Relaxed structures: R-3m PdCoO2(01-12) on Pnma Nb2C(011)

4 cells of PdCoO2(01-12) on 1 of Nb2C(011), with [01-1-1] along [01-1]; the film is strained by −2.8% and −4.7% in the plane and +3.8% along its normal. The learned potential PET-MAD placed the film on the substrate, for up to three pairs of terminations. DFT then relaxed up to 6 Å on each side of the interface, with the rest of the substrate held and the rest of the film rigid, and the same atoms of each slab alone.

The interface (20 C, 20 Co, 40 Nb, 40 O and 20 Pd atoms), relaxed in r2SCAN+rVV10:
140
Lattice="5.8461 0 0 0 10.9507 0 0 0 38.4" pbc="T T F"
Nb 1.001 7.759 6.909
Nb 3.924 8.674 6.919
C 4.963 6.779 7.204
C 2.042 9.648 7.2
Nb 3.09 5.984 7.937
Nb 0.167 10.441 7.933
Nb 2.975 0.429 7.98
Nb 0.053 5.047 7.98
C 1.152 1.384 8.447
C 4.077 4.091 8.445
Nb 5.096 2.235 9.091
Nb 2.173 3.241 9.093
Nb 5.153 7.744 9.288
Nb 2.226 8.677 9.288
C 3.253 6.803 9.887
C 0.329 9.624 9.886
Nb 1.344 0.493 10.524
Nb 4.267 4.978 10.524
Nb 1.347 5.962 10.466
Nb 4.269 10.463 10.464
C 5.284 1.365 11.089
C 2.362 4.107 11.089
Nb 3.391 2.228 11.726
Nb 0.469 3.245 11.728
Nb 3.496 7.718 11.836
Nb 0.57 8.706 11.834
C 1.605 6.836 12.464
C 4.528 9.59 12.464
Nb 5.524 0.504 13.083
Nb 2.601 4.972 13.083
Nb 5.554 5.979 13.102
Nb 2.631 10.447 13.102
C 3.627 1.361 13.721
C 0.704 4.114 13.721
Nb 1.726 2.214 14.329
Nb 4.661 3.253 14.309
Nb 1.83 7.715 14.454
Nb 4.755 8.714 14.453
C 5.781 6.861 15.109
C 2.851 9.583 15.1
Nb 3.869 0.484 15.734
Nb 0.933 5.011 15.723
Nb 3.88 5.99 15.688
Nb 0.923 10.438 15.693
C 1.96 1.317 16.304
C 4.894 4.165 16.279
Nb 2.976 3.278 16.795
Nb 0.074 2.261 16.861
Nb 0.117 7.727 17.14
Nb 3.042 8.688 17.098
C 4.032 6.863 17.694
C 1.136 9.55 17.71
Nb 2.112 0.418 18.265
Nb 5.073 5.097 18.39
Nb 2.245 6.027 18.443
Nb 5.16 10.381 18.548
C 3.199 4.146 18.731
C 0.389 1.4 18.876
Nb 4.223 2.203 19.144
Nb 1.403 3.23 19.293
O 5.016 8.778 19.958
O 4.867 5.914 20.294
O 4.764 0.393 20.476
Pd 3.054 8.692 20.642
O 4.827 3.191 20.75
Co 0.157 7.314 20.787
Co 0.087 4.612 21.035
Co 0.12 9.997 21.032
Pd 2.95 0.399 21.145
Co 0.058 1.755 21.144
Pd 3.022 6.006 21.074
Pd 3.014 3.217 21.44
O 1.234 8.642 21.541
O 1.14 5.994 21.659
O 1.125 0.402 21.762
O 1.104 3.187 21.759
O 5.338 7.327 22.819
O 5.339 9.999 22.88
O 5.325 1.797 22.972
O 5.323 4.591 22.954
Co 0.563 5.965 23.499
Pd 3.523 7.323 23.535
Co 0.594 8.649 23.476
Pd 3.503 10.007 23.536
Co 0.561 0.425 23.557
Pd 3.488 1.785 23.631
Co 0.538 3.202 23.567
Pd 3.497 4.606 23.629
O 1.628 1.813 24.193
O 1.629 4.581 24.18
O 1.665 7.306 24.163
O 1.657 10.017 24.174
O 5.837 5.938 25.333
O 5.838 8.666 25.313
O 5.835 0.45 25.354
O 5.835 3.195 25.36
Pd 3.994 0.453 25.978
Co 1.07 1.825 25.979
Pd 3.994 3.191 25.978
Co 1.07 4.563 25.979
Pd 3.994 5.928 25.978
Co 1.07 7.301 25.979
Pd 3.994 8.666 25.978
Co 1.07 10.038 25.979
O 2.152 0.456 26.607
O 2.152 3.193 26.607
O 2.152 5.931 26.607
O 2.152 8.669 26.607
O 0.498 1.825 27.778
O 0.498 4.563 27.778
O 0.498 7.3 27.778
O 0.498 10.038 27.778
Co 1.573 0.456 28.423
Pd 4.499 1.824 28.397
Co 1.573 3.193 28.423
Pd 4.499 4.562 28.397
Co 1.573 5.931 28.423
Pd 4.499 7.3 28.397
Co 1.573 8.669 28.423
Pd 4.499 10.037 28.397
O 2.652 1.825 29.045
O 2.652 4.563 29.045
O 2.652 7.3 29.045
O 2.652 10.038 29.045
O 1.017 0.455 30.239
O 1.017 3.192 30.239
O 1.017 5.93 30.239
O 1.017 8.668 30.239
Pd 4.972 0.454 30.796
Co 2.168 1.823 30.834
Pd 4.972 3.192 30.796
Co 2.168 4.561 30.834
Pd 4.972 5.93 30.796
Co 2.168 7.299 30.834
Pd 4.972 8.667 30.796
Co 2.168 10.036 30.834
O 3.151 0.454 31.501
O 3.151 3.192 31.501
O 3.151 5.93 31.501
O 3.151 8.667 31.501

The slab of Pnma Nb2C(011) alone (20 C and 40 Nb atoms), relaxed in r2SCAN+rVV10:
60
Lattice="5.8461 0 0 0 10.9507 0 0 0 25.6" pbc="T T F"
Nb 1.001 7.759 6.62
Nb 3.924 8.674 6.63
C 4.963 6.779 6.916
C 2.042 9.648 6.912
Nb 3.09 5.984 7.648
Nb 0.167 10.441 7.645
Nb 2.975 0.429 7.691
Nb 0.053 5.047 7.692
C 1.152 1.384 8.159
C 4.077 4.091 8.157
Nb 5.096 2.235 8.803
Nb 2.173 3.241 8.805
Nb 5.153 7.744 9
Nb 2.226 8.677 9
C 3.253 6.803 9.599
C 0.329 9.624 9.598
Nb 1.344 0.493 10.236
Nb 4.267 4.978 10.236
Nb 1.347 5.962 10.178
Nb 4.269 10.463 10.175
C 5.284 1.365 10.8
C 2.362 4.107 10.801
Nb 3.391 2.228 11.438
Nb 0.469 3.245 11.44
Nb 3.496 7.718 11.547
Nb 0.57 8.706 11.546
C 1.605 6.836 12.175
C 4.528 9.59 12.175
Nb 5.524 0.504 12.795
Nb 2.601 4.972 12.795
Nb 5.554 5.979 12.813
Nb 2.631 10.447 12.813
C 3.627 1.361 13.433
C 0.704 4.114 13.433
Nb 1.727 2.229 14.056
Nb 4.65 3.246 14.056
Nb 1.854 7.705 14.18
Nb 4.777 8.721 14.18
C 5.798 6.847 14.814
C 2.875 9.579 14.814
Nb 3.88 0.481 15.418
Nb 0.957 4.994 15.418
Nb 3.893 5.973 15.402
Nb 0.97 10.453 15.402
C 1.976 1.335 16.017
C 4.899 4.141 16.016
Nb 0.064 2.262 16.623
Nb 2.987 3.214 16.623
Nb 0.144 7.726 16.834
Nb 3.067 8.699 16.834
C 4.104 6.881 17.51
C 1.181 9.544 17.51
Nb 2.254 5.908 17.899
Nb 5.177 10.518 17.898
Nb 2.145 0.5 17.979
Nb 5.068 4.976 17.979
C 0.286 1.303 18.684
C 3.209 4.173 18.684
Nb 4.256 2.3 19.024
Nb 1.333 3.175 19.023

The strained slab of R-3m PdCoO2(01-12) alone (20 Co, 40 O and 20 Pd atoms), relaxed in r2SCAN+rVV10:
80
Lattice="5.8461 0 0 0 10.9507 0 0 0 25.6" pbc="T T F"
O 4.795 0.457 7.295
O 4.795 3.194 7.295
O 4.795 5.932 7.295
O 4.795 8.67 7.295
Co 5.788 1.825 7.947
Co 5.788 4.563 7.947
Co 5.788 7.301 7.947
Co 5.788 10.038 7.947
Pd 2.966 0.457 7.974
Pd 2.966 3.194 7.974
Pd 2.966 5.932 7.974
Pd 2.966 8.67 7.974
O 1.084 0.457 8.551
O 1.084 3.194 8.551
O 1.084 5.932 8.551
O 1.084 8.67 8.551
O 5.3 1.826 9.741
O 5.3 4.563 9.741
O 5.3 7.301 9.741
O 5.3 10.039 9.741
Co 0.535 0.457 10.356
Pd 3.456 1.825 10.364
Co 0.535 3.194 10.356
Pd 3.456 4.563 10.364
Co 0.535 5.932 10.356
Pd 3.456 7.301 10.364
Co 0.535 8.67 10.356
Pd 3.456 10.038 10.364
O 1.615 1.826 10.994
O 1.615 4.563 10.994
O 1.615 7.301 10.994
O 1.615 10.039 10.994
O 5.808 0.457 12.17
O 5.808 3.195 12.17
O 5.808 5.932 12.17
O 5.808 8.67 12.17
Pd 3.965 0.454 12.801
Co 1.042 1.826 12.801
Pd 3.965 3.192 12.801
Co 1.042 4.564 12.801
Pd 3.965 5.93 12.801
Co 1.042 7.302 12.801
Pd 3.965 8.667 12.801
Co 1.042 10.039 12.801
O 2.124 0.457 13.43
O 2.124 3.195 13.43
O 2.124 5.932 13.43
O 2.124 8.67 13.43
O 0.47 1.826 14.601
O 0.47 4.564 14.601
O 0.47 7.302 14.601
O 0.47 10.039 14.601
Co 1.545 0.457 15.246
Pd 4.471 1.826 15.22
Co 1.545 3.195 15.246
Pd 4.471 4.563 15.22
Co 1.545 5.932 15.246
Pd 4.471 7.301 15.22
Co 1.545 8.67 15.246
Pd 4.471 10.039 15.22
O 2.623 1.826 15.868
O 2.623 4.564 15.868
O 2.623 7.301 15.868
O 2.623 10.039 15.868
O 0.988 0.456 17.062
O 0.988 3.193 17.062
O 0.988 5.931 17.062
O 0.988 8.669 17.062
Pd 4.944 0.456 17.619
Pd 4.944 3.193 17.619
Pd 4.944 5.931 17.619
Pd 4.944 8.669 17.619
Co 2.14 1.824 17.657
Co 2.14 4.562 17.657
Co 2.14 7.3 17.657
Co 2.14 10.037 17.657
O 3.122 0.456 18.324
O 3.122 3.193 18.324
O 3.122 5.931 18.324
O 3.122 8.668 18.324
